Relaxed crystal structures

LiFeO(PO4) (Cmme), relaxed in r2SCAN+U:
{"group": "Cmme", "cell": {"a": 8.831, "b": 9.012, "c": 4.294}, "sites": [["Li", "4c", 0, 0, 0], ["Fe", "4g", 0, 0.25, 0.6092], ["P", "4b", 0.25, 0, 0.5], ["O", "4g", 0, 0.25, 0.2179], ["O", "16o", 0.1497, 0.4043, 0.7122]]}

LiFe5O8 (F-43m), relaxed in r2SCAN+U:
{"group": "F-43m", "cell": {"a": 8.398}, "sites": [["Li", "4a", 0, 0, 0], ["Fe", "4c", 0.25, 0.25, 0.25], ["Fe", "16e", 0.6282, 0.6282, 0.6282], ["O", "16e", 0.865, 0.865, 0.865], ["O", "16e", 0.3814, 0.3814, 0.3814]]}

Fe2O3 (P-3m1), relaxed in r2SCAN+U:
{"group": "P-3m1", "cell": {"a": 5.961, "c": 14.401}, "sites": [["Fe", "1b", 0, 0, 0.5], ["Fe", "2d", "1/3", "2/3", 0.6679], ["Fe", "2d", "1/3", "2/3", 0.042], ["Fe", "2d", "1/3", "2/3", 0.2881], ["Fe", "6i", 0.8403, 0.1597, 0.1606], ["Fe", "3f", 0.5, 0, 0.5], ["O", "2c", 0, 0, 0.2322], ["O", "2d", "1/3", "2/3", 0.9088], ["O", "2d", "1/3", "2/3", 0.4198], ["O", "6i", 0.1695, 0.8305, 0.0935], ["O", "6i", 0.826, 0.174, 0.427], ["O", "6i", 0.5114, 0.4886, 0.2519]]}
